Relaxed structures: P63/mmc Mg(10-11) on Ibam V6Si5(010)

8 cells of Mg(10-11) on 4 of V6Si5(010), with [2-1-1-3] along [102]; the film is strained by −0.5% and −3.4% in the plane and +1.4% along its normal. The learned potential PET-MAD placed the film on the substrate, for up to three pairs of terminations. DFT then relaxed up to 6 Å on each side of the interface, with the rest of the substrate held and the rest of the film rigid, and the same atoms of each slab alone.

The interface (Mg80Si80V96), relaxed in r2SCAN+rVV10:
256
Lattice="9.5859 7.4382 0 -9.5859 7.4382 0 0 0 40.32" pbc="T T F"
Si -8.38 7.424 6.756
Si -3.587 7.424 6.756
Si 1.206 7.424 6.756
Si 5.999 7.424 6.756
Si 0.21 2.88 7.208
Si -2.612 4.568 7.206
Si 2.181 4.568 7.206
Si -4.583 10.318 7.208
Si 0.21 10.318 7.208
Si 5.003 10.318 7.208
Si -2.612 12.006 7.206
Si 2.181 12.006 7.206
V -2.211 1.919 7.408
V -4.99 5.519 7.412
V -0.197 5.519 7.412
V 4.596 5.519 7.412
V -7.005 9.358 7.408
V -2.212 9.358 7.408
V 2.581 9.357 7.408
V -0.197 12.957 7.412
V -0.041 0.893 8.775
V -7.144 6.542 8.783
V -2.351 6.542 8.783
V 2.442 6.542 8.783
V 7.235 6.542 8.783
V -4.834 8.332 8.775
V -0.041 8.332 8.775
V 4.752 8.332 8.775
V -1.199 3.72 9.197
V 3.594 3.72 9.197
V -1.198 11.158 9.197
V 3.594 11.158 9.197
V -3.594 3.722 9.329
V 1.199 3.722 9.329
V -3.594 11.16 9.329
V 1.199 11.16 9.329
Si -4.788 5.91 9.757
Si 0.005 5.91 9.757
Si 4.798 5.91 9.757
Si -7.196 8.967 9.755
Si -2.403 8.967 9.755
Si 2.39 8.967 9.755
Si 7.183 8.967 9.755
Si 0.005 13.348 9.757
Si -0.016 2.245 10.895
Si -2.379 5.192 10.9
Si 2.414 5.192 10.9
Si -4.809 9.684 10.895
Si -0.016 9.684 10.895
Si 4.777 9.684 10.895
Si -2.379 12.63 10.9
Si 2.414 12.63 10.9
V -8.388 7.439 11.28
V -5.99 7.439 11.284
V -3.595 7.439 11.28
V -1.198 7.439 11.284
V 1.198 7.439 11.28
V 3.595 7.439 11.284
V 5.99 7.439 11.28
V 8.388 7.439 11.284
V -2.396 2.871 12.011
V 2.397 2.871 12.011
V -4.793 4.567 12.011
V 0 4.567 12.011
V 4.793 4.567 12.011
V -2.397 10.309 12.011
V 2.397 10.309 12.011
V 0 12.006 12.011
V 0 1.837 13.24
V -7.189 5.601 13.24
V -2.397 5.601 13.24
V 2.397 5.601 13.24
V 7.189 5.601 13.24
V -4.793 9.275 13.24
V 0 9.275 13.24
V 4.793 9.275 13.24
Si -4.793 6.773 13.269
Si 0 6.773 13.269
Si 4.793 6.773 13.269
Si -7.189 8.104 13.269
Si -2.396 8.104 13.269
Si 2.396 8.104 13.269
Si 7.189 8.104 13.269
Si 0 14.211 13.269
Si -3.595 3.719 14.272
Si -1.198 3.719 14.272
Si 1.198 3.719 14.272
Si 3.595 3.719 14.272
Si -3.595 11.157 14.272
Si -1.198 11.157 14.272
Si 1.198 11.157 14.272
Si 3.595 11.157 14.272
Si 0 0.666 15.275
V -4.793 5.601 15.304
V 0 5.601 15.304
V 4.793 5.601 15.304
Si -7.189 6.773 15.275
Si -2.397 6.773 15.275
Si 2.397 6.773 15.275
Si 7.189 6.773 15.275
Si -4.793 8.104 15.275
Si 0 8.104 15.275
Si 4.793 8.104 15.275
V -7.189 9.275 15.304
V -2.396 9.275 15.304
V 2.397 9.275 15.304
V 7.189 9.275 15.304
V 0 13.039 15.304
V 0.005 2.868 16.521
V -2.402 4.571 16.525
V 2.403 4.573 16.526
V -4.786 10.314 16.511
V -0.001 10.309 16.515
V 4.788 10.305 16.524
V -2.396 12.006 16.512
V 2.393 12.002 16.515
V -8.388 7.448 17.259
V -5.992 7.437 17.251
V -3.596 7.429 17.258
V -1.201 7.433 17.258
V 1.196 7.431 17.266
V 3.595 7.438 17.262
V 5.994 7.445 17.269
V 8.39 7.441 17.259
Si -2.409 9.696 17.644
Si 0.01 12.619 17.646
Si -2.405 2.258 17.657
Si 2.397 2.266 17.65
Si -4.792 5.178 17.659
Si 0.012 5.18 17.655
Si 4.808 5.189 17.657
Si 2.386 9.688 17.655
Si -7.162 5.898 18.744
Si -4.825 8.981 18.735
Si -0.022 8.981 18.75
Si -0.021 1.526 18.78
Si -2.383 5.917 18.78
Si 2.42 5.916 18.78
Si 7.213 5.892 18.76
Si 4.77 8.96 18.783
V -3.602 3.72 19.326
V -1.194 3.723 19.284
V 1.21 3.72 19.322
V 3.611 3.735 19.3
V 3.582 11.145 19.305
V -3.593 11.152 19.297
V -1.199 11.153 19.278
V 1.201 11.159 19.293
V -7.268 8.299 19.74
V 4.907 6.548 19.803
V -4.734 6.589 19.765
V 0.086 6.597 19.758
V -2.498 8.346 19.77
V 2.286 8.322 19.792
V 7.1 8.272 19.759
V 0.09 13.972 19.765
V 0.166 2.042 21.11
V -2.524 5.38 21.099
V 2.375 5.401 21.102
V -4.63 9.311 21.061
V -0.013 9.332 21.092
V 4.835 9.486 21.104
V -2.383 12.977 21.117
V 2.242 12.998 21.079
Si -2.259 2.76 21.351
Si 2.624 2.76 21.387
Si 4.796 4.51 21.446
Si -5.01 4.672 21.406
Si -0.113 4.665 21.375
Si 2.403 10.344 21.433
Si -2.32 10.412 21.414
Si -0.068 11.891 21.382
Si -1.319 7.367 21.669
Si -6.037 7.474 21.696
Si 3.605 7.459 21.688
Si 8.511 7.524 21.681
Mg 1.152 7.38 22.795
Mg 6.067 7.529 22.869
Mg -3.885 6.871 23.086
Mg -8.104 7.998 23.332
Mg -3.569 3.758 23.448
Mg 1.244 3.701 23.47
Mg 0.765 10.491 23.594
Mg -0.556 13.218 23.621
Mg -1.171 2.011 23.739
Mg 3.543 5.623 23.732
Mg -1.888 9.031 23.744
Mg -5.387 9.717 23.667
Mg -3.195 11.777 23.695
Mg -6.607 5.127 23.757
Mg -1.185 5.614 23.802
Mg 3.646 9.423 23.777
Mg -5.79 7.338 25.85
Mg 1.298 5.419 25.943
Mg 0.22 8.21 25.869
Mg 6.102 9.128 25.862
Mg 2.492 2.592 26.039
Mg 7.269 6.394 25.96
Mg -1.032 11.046 25.997
Mg -4.639 4.54 26.054
Mg -2.628 6.913 26.22
Mg 0.999 13.414 26.209
Mg -1.479 4.004 26.274
Mg 3.325 7.727 26.279
Mg -3.803 9.689 26.275
Mg 2.183 10.595 26.304
Mg -0.253 1.234 26.401
Mg 4.544 4.96 26.377
Mg 0.786 3.423 28.397
Mg -6.404 5.282 28.397
Mg -0.412 6.212 28.397
Mg 5.579 7.142 28.397
Mg -7.602 8.072 28.397
Mg -1.611 9.002 28.397
Mg 4.38 9.931 28.397
Mg -2.809 11.791 28.397
Mg -2.086 2.185 28.773
Mg 3.905 3.115 28.773
Mg -3.284 4.974 28.773
Mg 2.707 5.904 28.773
Mg 8.698 6.834 28.773
Mg -4.482 7.764 28.773
Mg 1.509 8.694 28.773
Mg 0.311 11.483 28.773
Mg 0.178 1.513 30.852
Mg -1.02 4.302 30.852
Mg 4.971 5.232 30.852
Mg -2.218 7.091 30.852
Mg 3.773 8.021 30.852
Mg -3.416 9.881 30.852
Mg 2.575 10.81 30.852
Mg 1.377 13.6 30.852
Mg -3.882 3.066 31.227
Mg 2.109 3.996 31.227
Mg -5.08 5.856 31.227
Mg 0.911 6.785 31.227
Mg 6.902 7.715 31.227
Mg -6.279 8.645 31.227
Mg -0.287 9.575 31.227
Mg -1.486 12.364 31.227
Mg -1.629 2.39 33.346
Mg -2.827 5.18 33.346
Mg 3.164 6.109 33.346
Mg -4.025 7.969 33.346
Mg 1.966 8.899 33.346
Mg -5.223 10.758 33.346
Mg 0.768 11.688 33.346
Mg -0.43 14.477 33.346
Mg 1.478 2.069 33.651
Mg 0.28 4.859 33.651
Mg 6.271 5.788 33.651
Mg -6.909 6.718 33.651
Mg -0.918 7.648 33.651
Mg 5.073 8.578 33.651
Mg -2.117 10.437 33.651
Mg 3.875 11.367 33.651

The strained slab of P63/mmc Mg(10-11) alone (Mg80), relaxed in r2SCAN+rVV10:
80
Lattice="9.5859 7.4382 0 -9.5859 7.4382 0 0 0 24" pbc="T T F"
Mg -2.768 3.519 6.87
Mg 3.223 4.449 6.87
Mg -3.967 6.309 6.87
Mg 2.024 7.238 6.87
Mg 8.016 8.168 6.87
Mg -5.165 9.098 6.87
Mg 0.826 10.028 6.87
Mg -0.372 12.817 6.87
Mg 0.329 3.21 7.179
Mg -0.87 6 7.179
Mg 5.122 6.929 7.179
Mg -8.059 7.859 7.179
Mg -2.068 8.789 7.179
Mg 3.923 9.719 7.179
Mg -3.266 11.578 7.179
Mg 2.725 12.508 7.179
Mg 2.585 2.528 9.33
Mg -4.604 4.388 9.33
Mg 1.387 5.317 9.33
Mg 7.378 6.247 9.33
Mg -5.802 7.177 9.33
Mg 0.189 8.107 9.33
Mg 6.18 9.037 9.33
Mg -1.009 10.896 9.33
Mg -0.274 1.298 9.694
Mg -1.472 4.088 9.694
Mg 4.519 5.018 9.694
Mg -2.67 6.877 9.694
Mg 3.321 7.807 9.694
Mg -3.868 9.666 9.694
Mg 2.123 10.596 9.694
Mg 0.925 13.385 9.694
Mg 0.793 3.415 11.81
Mg -6.396 5.274 11.81
Mg -0.405 6.204 11.81
Mg 5.586 7.134 11.81
Mg -7.594 8.064 11.81
Mg -1.603 8.993 11.81
Mg 4.388 9.923 11.81
Mg -2.801 11.783 11.81
Mg -2.078 2.177 12.186
Mg 3.913 3.107 12.186
Mg -3.276 4.966 12.186
Mg 2.715 5.896 12.186
Mg 8.706 6.826 12.186
Mg -4.474 7.756 12.186
Mg 1.517 8.685 12.186
Mg 0.318 11.475 12.186
Mg 0.186 1.505 14.265
Mg -1.012 4.294 14.265
Mg 4.979 5.224 14.265
Mg -2.21 7.083 14.265
Mg 3.781 8.013 14.265
Mg -3.409 9.873 14.265
Mg 2.582 10.802 14.265
Mg 1.384 13.591 14.265
Mg -3.874 3.058 14.64
Mg 2.117 3.988 14.64
Mg -5.073 5.848 14.64
Mg 0.918 6.777 14.64
Mg 6.91 7.707 14.64
Mg -6.271 8.637 14.64
Mg -0.28 9.566 14.64
Mg -1.478 12.356 14.64
Mg -1.621 2.382 16.759
Mg -2.819 5.171 16.759
Mg 3.172 6.101 16.759
Mg -4.017 7.961 16.759
Mg 1.974 8.891 16.759
Mg -5.216 10.75 16.759
Mg 0.775 11.68 16.759
Mg -0.423 14.469 16.759
Mg 1.486 2.061 17.065
Mg 0.287 4.851 17.065
Mg 6.279 5.78 17.065
Mg -6.902 6.71 17.065
Mg -0.911 7.64 17.065
Mg 5.08 8.57 17.065
Mg -2.109 10.429 17.065
Mg 3.882 11.359 17.065

The interface (Mg80Si80V96), relaxed in r2SCAN+rVV10:
256
Lattice="9.5859 7.4382 0 -9.5859 7.4382 0 0 0 40.32" pbc="T T F"
Si -8.388 7.432 6.826
Si -5.991 7.436 6.817
Si -3.595 7.432 6.826
Si -1.199 7.436 6.817
Si 1.198 7.432 6.826
Si 3.594 7.436 6.817
Si 5.991 7.432 6.826
Si 8.387 7.436 6.817
Si 0.01 2.902 7.329
Si -2.409 4.533 7.328
Si 2.383 4.533 7.328
Si -4.783 10.341 7.329
Si 0.01 10.341 7.329
Si 4.803 10.341 7.329
Si -2.409 11.972 7.328
Si 2.383 11.972 7.328
V -2.392 1.952 7.522
V 2.401 1.952 7.522
V -4.801 5.478 7.523
V -0.008 5.478 7.523
V 4.785 5.478 7.523
V -2.392 9.39 7.522
V 2.401 9.39 7.522
V -0.008 12.916 7.523
V 0.002 0.916 8.888
V -7.188 6.521 8.89
V -2.395 6.521 8.89
V 2.398 6.521 8.89
V 7.191 6.521 8.89
V -4.791 8.354 8.888
V 0.002 8.354 8.888
V 4.795 8.354 8.888
V -3.594 3.721 9.403
V -1.197 3.719 9.395
V 1.199 3.72 9.403
V 3.596 3.719 9.395
V -3.594 11.159 9.403
V -1.197 11.157 9.395
V 1.199 11.159 9.403
V 3.596 11.157 9.395
Si -4.793 5.909 9.886
Si -0.001 5.909 9.886
Si 4.792 5.909 9.886
Si -7.19 8.967 9.886
Si -2.397 8.966 9.886
Si 2.396 8.966 9.886
Si 7.189 8.966 9.886
Si -0.001 13.347 9.886
Si 0.001 2.245 11.022
Si -2.395 5.193 11.024
Si 2.398 5.193 11.024
Si -4.792 9.683 11.022
Si 0.001 9.683 11.022
Si 4.794 9.683 11.022
Si -2.395 12.631 11.024
Si 2.398 12.631 11.024
V -8.389 7.439 11.407
V -5.99 7.439 11.408
V -3.596 7.439 11.407
V -1.197 7.439 11.408
V 1.197 7.439 11.407
V 3.596 7.439 11.408
V 5.99 7.439 11.407
V 8.389 7.439 11.408
V -2.396 2.871 12.134
V 2.397 2.871 12.134
V -4.793 4.567 12.134
V 0 4.567 12.134
V 4.793 4.567 12.134
V -2.397 10.309 12.134
V 2.397 10.309 12.134
V 0 12.006 12.134
V 0 1.837 13.364
V -7.189 5.601 13.364
V -2.397 5.601 13.364
V 2.397 5.601 13.364
V 7.189 5.601 13.364
Si -4.793 6.773 13.393
Si 0 6.773 13.393
Si 4.793 6.773 13.393
Si -7.189 8.104 13.393
Si -2.396 8.104 13.393
Si 2.396 8.104 13.393
Si 7.189 8.104 13.393
V -4.793 9.275 13.364
V 0 9.275 13.364
V 4.793 9.275 13.364
Si 0 14.211 13.393
Si -3.595 3.719 14.396
Si -1.198 3.719 14.396
Si 1.198 3.719 14.396
Si 3.595 3.719 14.396
Si -3.595 11.157 14.396
Si -1.198 11.157 14.396
Si 1.198 11.157 14.396
Si 3.595 11.157 14.396
Si 0 0.666 15.399
V -4.793 5.601 15.428
V 0 5.601 15.428
V 4.793 5.601 15.428
Si -7.189 6.773 15.399
Si -2.397 6.773 15.399
Si 2.397 6.773 15.399
Si 7.189 6.773 15.399
Si -4.793 8.104 15.399
Si 0 8.104 15.399
Si 4.793 8.104 15.399
V -7.189 9.275 15.428
V -2.396 9.275 15.428
V 2.397 9.275 15.428
V 7.189 9.275 15.428
V 0 13.039 15.428
V -0.002 2.883 16.626
V -2.395 4.562 16.632
V 2.39 4.557 16.647
V -4.794 10.32 16.65
V 0.004 10.319 16.65
V 4.784 10.315 16.64
V 2.391 11.993 16.626
V -2.399 11.997 16.661
V -8.39 7.437 17.383
V -5.991 7.449 17.391
V -3.601 7.44 17.383
V 1.196 7.438 17.385
V 3.595 7.422 17.391
V 5.995 7.433 17.386
V 8.384 7.425 17.394
V -1.2 7.455 17.392
Si -2.409 2.252 17.744
Si -4.791 5.187 17.749
Si 2.412 2.245 17.779
Si -0.021 5.203 17.768
Si 4.788 5.186 17.797
Si -2.396 9.69 17.796
Si 2.413 9.67 17.777
Si -0.019 12.63 17.787
Si -0.002 1.526 18.884
Si -7.192 5.906 18.878
Si -2.394 5.895 18.85
Si 2.391 5.931 18.898
Si 7.171 5.943 18.949
Si -4.778 8.94 18.93
Si 0.003 8.939 18.919
Si 4.781 8.969 18.857
V 1.18 3.73 19.331
V 1.209 11.141 19.34
V -3.603 3.717 19.377
V -1.22 3.698 19.355
V -3.599 11.159 19.416
V 3.607 11.174 19.372
V 3.595 3.71 19.473
V -1.206 11.16 19.484
V -4.767 6.488 19.874
V 4.759 6.583 19.919
V -7.17 8.311 19.909
V -2.37 8.27 19.896
V 7.16 8.406 19.874
V -0.017 14.003 19.93
V -0.024 6.494 19.963
V 2.415 8.365 19.978
V 4.779 9.349 21.149
V -0.121 1.734 21.225
V 2.393 5.413 21.172
V -2.382 5.549 21.152
V -7.091 5.715 21.216
V -5.039 9.405 21.238
V -0.023 9.409 21.217
V -2.155 12.845 21.248
Si 2.137 2.897 21.449
Si -2.417 2.994 21.531
Si -0.036 4.353 21.451
Si -4.777 4.47 21.541
Si -2.543 10.236 21.52
Si 2.414 10.52 21.467
Si 0.26 11.962 21.469
Si 4.903 4.591 21.57
Mg -4.746 6.87 22.822
Mg 4.128 6.993 22.824
Mg 7.024 8.039 22.756
Mg -1.962 7.899 22.857
Mg -7.293 8.291 23.078
Mg -0.032 13.989 23.157
Mg 0.507 6.247 23.269
Mg 1.859 8.954 23.535
Mg 2.986 4.164 23.641
Mg -0.832 10.781 23.621
Mg -2.78 4.823 23.691
Mg 2.715 12.025 23.726
Mg -0.257 2.94 23.751
Mg 4.926 9.922 23.772
Mg 6.486 5.247 23.894
Mg -4.109 9.878 23.859
Mg -0.306 8.315 25.712
Mg 5.637 7.442 25.819
Mg -7.491 6.47 25.887
Mg 2.478 6.917 25.937
Mg -6.281 9.212 25.925
Mg -2.588 2.677 25.954
Mg -1.275 5.493 25.999
Mg 0.911 11.077 26.042
Mg 4.543 4.582 26.084
Mg -4.665 5.039 26.134
Mg -3.411 7.777 26.058
Mg 0.208 1.303 26.219
Mg -1.067 13.453 26.19
Mg 1.37 4.122 26.28
Mg 3.615 9.737 26.333
Mg -2.278 10.643 26.291
Mg -0.877 3.492 28.349
Mg 6.313 5.351 28.349
Mg 0.322 6.281 28.349
Mg -5.67 7.211 28.349
Mg 7.511 8.141 28.349
Mg 1.52 9.071 28.349
Mg -4.471 10 28.349
Mg 2.718 11.86 28.349
Mg 1.995 2.254 28.725
Mg -3.997 3.184 28.725
Mg 3.193 5.044 28.725
Mg -2.798 5.973 28.725
Mg -8.79 6.903 28.725
Mg 4.391 7.833 28.725
Mg -1.6 8.763 28.725
Mg -0.402 11.552 28.725
Mg -0.269 1.582 30.804
Mg 0.929 4.371 30.804
Mg -5.062 5.301 30.804
Mg 2.127 7.16 30.804
Mg -3.864 8.09 30.804
Mg 3.325 9.95 30.804
Mg -2.666 10.88 30.804
Mg -1.468 13.669 30.804
Mg 3.791 3.135 31.178
Mg -2.2 4.065 31.178
Mg 4.989 5.925 31.178
Mg -1.002 6.855 31.178
Mg -6.993 7.784 31.178
Mg 6.188 8.714 31.178
Mg 0.196 9.644 31.178
Mg 1.395 12.433 31.178
Mg 1.538 2.459 33.298
Mg 2.736 5.249 33.298
Mg -3.255 6.178 33.298
Mg 3.934 8.038 33.298
Mg -2.057 8.968 33.298
Mg 5.132 10.827 33.298
Mg -0.859 11.757 33.298
Mg 0.339 14.546 33.298
Mg -1.569 2.139 33.603
Mg -0.371 4.928 33.603
Mg -6.362 5.858 33.603
Mg 6.819 6.787 33.603
Mg 0.827 7.717 33.603
Mg -5.164 8.647 33.603
Mg 2.026 10.507 33.603
Mg -3.966 11.436 33.603

The interface (Mg80Si80V96), relaxed in r2SCAN+rVV10:
256
Lattice="9.5859 7.4382 0 -9.5859 7.4382 0 0 0 40.32" pbc="T T F"
Si -0.021 2.871 6.872
Si -2.377 4.57 6.872
Si 2.416 4.57 6.872
Si -4.814 10.309 6.872
Si -0.021 10.309 6.872
Si 4.772 10.309 6.872
Si -2.377 12.008 6.872
Si 2.416 12.008 6.872
V -2.411 1.885 7.125
V 2.381 1.885 7.125
V -4.776 5.549 7.121
V 0.017 5.549 7.121
V 4.81 5.549 7.121
V -2.411 9.323 7.125
V 2.381 9.323 7.125
V 0.017 12.987 7.121
V -0.001 0.887 8.418
V -7.191 6.549 8.419
V -2.398 6.549 8.419
V 2.395 6.549 8.419
V 7.188 6.549 8.419
V -4.794 8.325 8.418
V -0.001 8.325 8.418
V 4.792 8.325 8.418
V -3.592 3.719 8.916
V -1.197 3.718 8.929
V 1.201 3.719 8.916
V 3.596 3.718 8.929
V -3.592 11.157 8.916
V -1.197 11.156 8.929
V 1.201 11.157 8.916
V 3.596 11.156 8.929
Si -4.793 5.923 9.428
Si 0 5.923 9.428
Si 4.793 5.923 9.428
Si -7.191 8.952 9.43
Si -2.398 8.952 9.43
Si 2.395 8.952 9.43
Si 7.188 8.952 9.43
Si 0 13.361 9.428
Si 0.004 2.24 10.553
Si -2.397 5.196 10.555
Si 2.396 5.196 10.555
Si -4.789 9.678 10.553
Si 0.004 9.678 10.553
Si 4.797 9.678 10.553
Si -2.397 12.634 10.555
Si 2.396 12.634 10.555
V -8.388 7.437 10.945
V -5.991 7.437 10.946
V -3.595 7.437 10.945
V -1.198 7.437 10.946
V 1.198 7.437 10.945
V 3.595 7.437 10.946
V 5.991 7.437 10.945
V 8.388 7.437 10.946
V -2.395 2.872 11.698
V 2.398 2.872 11.698
V -4.792 4.564 11.7
V 0.001 4.564 11.7
V 4.794 4.564 11.7
V -2.395 10.31 11.698
V 2.398 10.31 11.698
V 0.001 12.002 11.7
V 0 1.837 12.897
V -7.189 5.601 12.897
V -2.397 5.601 12.897
V 2.397 5.601 12.897
V 7.189 5.601 12.897
Si -4.793 6.773 12.927
Si 0 6.773 12.927
Si 4.793 6.773 12.927
Si -7.189 8.104 12.927
Si -2.396 8.104 12.927
Si 2.396 8.104 12.927
Si 7.189 8.104 12.927
V -4.793 9.275 12.897
V 0 9.275 12.897
V 4.793 9.275 12.897
Si 0 14.211 12.927
Si -3.595 3.719 13.929
Si -1.198 3.719 13.929
Si 1.198 3.719 13.929
Si 3.595 3.719 13.929
Si -3.595 11.157 13.929
Si -1.198 11.157 13.929
Si 1.198 11.157 13.929
Si 3.595 11.157 13.929
Si 0 0.666 14.932
Si -7.189 6.773 14.932
Si -2.397 6.773 14.932
Si 2.397 6.773 14.932
Si 7.189 6.773 14.932
Si -4.793 8.104 14.932
Si 0 8.104 14.932
Si 4.793 8.104 14.932
V -4.793 5.601 14.961
V 0 5.601 14.961
V 4.793 5.601 14.961
V -7.189 9.275 14.961
V -2.396 9.275 14.961
V 2.397 9.275 14.961
V 7.189 9.275 14.961
V 0 13.039 14.961
V 0 2.871 16.191
V -2.397 4.567 16.191
V 2.397 4.567 16.191
V -4.793 10.309 16.191
V 0 10.309 16.191
V 4.793 10.309 16.191
V -2.397 12.006 16.191
V 2.397 12.006 16.191
V -8.392 7.447 16.917
V -3.6 7.448 16.918
V -1.195 7.446 16.913
V 1.2 7.438 16.921
V 3.599 7.44 16.926
V 5.993 7.445 16.927
V 8.387 7.448 16.926
V -5.988 7.453 16.918
Si -2.395 2.266 17.306
Si 2.396 2.261 17.325
Si -4.797 5.174 17.295
Si 0.008 5.178 17.306
Si 4.784 5.181 17.309
Si -2.393 9.699 17.302
Si 2.393 9.692 17.314
Si 0.002 12.622 17.316
Si 0.015 1.53 18.449
Si -7.197 5.917 18.396
Si -2.389 5.91 18.393
Si 2.397 5.911 18.443
Si 7.194 5.916 18.449
Si 0.008 8.964 18.442
Si -4.8 8.973 18.473
Si 4.795 8.969 18.454
V -1.193 3.725 18.95
V -3.591 11.159 18.925
V -1.199 11.152 18.95
V -3.594 3.723 18.956
V 1.2 3.725 18.981
V 3.59 3.725 18.979
V 1.201 11.154 18.979
V 3.581 11.157 18.95
V -4.793 6.521 19.381
V 0.007 6.51 19.423
V 4.774 6.519 19.431
V 2.396 8.341 19.442
V -2.384 8.357 19.41
V 7.231 8.384 19.432
V -7.195 8.367 19.471
V 0.007 13.952 19.463
V -2.45 5.48 20.715
V 2.331 12.853 20.697
V 0.012 1.979 20.817
V 2.424 5.463 20.816
V -0.023 9.368 20.816
V 4.809 9.445 20.822
V -2.372 12.93 20.821
V -4.838 9.384 20.891
Si 4.896 4.529 21.021
Si -4.851 4.563 21.012
Si -2.429 10.348 20.997
Si 2.398 2.914 21.113
Si -2.358 3.011 21.068
Si -0.048 4.547 21.07
Si 2.426 10.307 21.083
Si -0.064 11.924 21.104
Si -5.977 7.276 21.406
Si -3.599 7.444 21.352
Si -1.227 7.373 21.409
Si 6.019 7.493 21.359
Si -8.366 7.424 21.479
Si 1.2 7.419 21.454
Si 3.621 7.451 21.479
Si 8.402 7.457 21.514
Mg 4.011 3.853 23.332
Mg -1.566 5.001 23.347
Mg 0.938 10.704 23.286
Mg 1.084 3.722 23.41
Mg 6.744 9.334 23.401
Mg -7.421 5.901 23.513
Mg -6.501 8.716 23.527
Mg -4.611 4.562 23.623
Mg 5.545 6.273 23.562
Mg 3.621 9.273 23.58
Mg -2.542 10.38 23.587
Mg -1.048 13.014 23.576
Mg -0.322 8.118 23.729
Mg 0.058 0.938 23.802
Mg 2.375 6.457 23.764
Mg -3.54 7.472 23.97
Mg -1.011 3.033 25.817
Mg 0.182 5.829 25.847
Mg 2.674 11.402 25.838
Mg -5.765 6.757 25.912
Mg 7.408 7.618 25.866
Mg 1.524 8.623 25.921
Mg -4.626 9.567 25.888
Mg -3.325 12.257 25.942
Mg -0.483 11.044 26.079
Mg 1.843 1.833 26.212
Mg 3.056 4.591 26.163
Mg -2.91 5.473 26.202
Mg 4.312 7.351 26.168
Mg 5.479 10.122 26.16
Mg 0.688 13.857 26.18
Mg -1.753 8.325 26.288
Mg -0.37 1.112 28.301
Mg 0.828 3.902 28.301
Mg -5.163 4.832 28.301
Mg 2.026 6.691 28.301
Mg -3.965 7.621 28.301
Mg 3.224 9.48 28.301
Mg -2.767 10.41 28.301
Mg -1.569 13.199 28.301
Mg -2.292 3.594 28.677
Mg 4.897 5.453 28.677
Mg -1.094 6.383 28.677
Mg -7.085 7.313 28.677
Mg 6.096 8.243 28.677
Mg 0.104 9.172 28.677
Mg -5.887 10.102 28.677
Mg 1.303 11.962 28.677
Mg 1.435 1.992 30.756
Mg 2.633 4.781 30.756
Mg -3.358 5.711 30.756
Mg 3.832 7.57 30.756
Mg -2.16 8.5 30.756
Mg 5.03 10.36 30.756
Mg -0.961 11.289 30.756
Mg 0.237 14.079 30.756
Mg -1.694 1.686 31.131
Mg -0.496 4.475 31.131
Mg -6.487 5.405 31.131
Mg 6.694 6.335 31.131
Mg 0.703 7.264 31.131
Mg -5.288 8.194 31.131
Mg 1.901 10.054 31.131
Mg -4.09 10.983 31.131
Mg 3.242 2.869 33.25
Mg -2.749 3.799 33.25
Mg 4.44 5.659 33.25
Mg -1.551 6.588 33.25
Mg -7.542 7.518 33.25
Mg 5.639 8.448 33.25
Mg -0.353 9.378 33.25
Mg 0.846 12.167 33.25
Mg 0.135 2.548 33.556
Mg 1.334 5.338 33.556
Mg -4.658 6.267 33.556
Mg 8.523 7.197 33.556
Mg 2.532 8.127 33.556
Mg -3.459 9.057 33.556
Mg 3.73 10.916 33.556
Mg -2.261 11.846 33.556
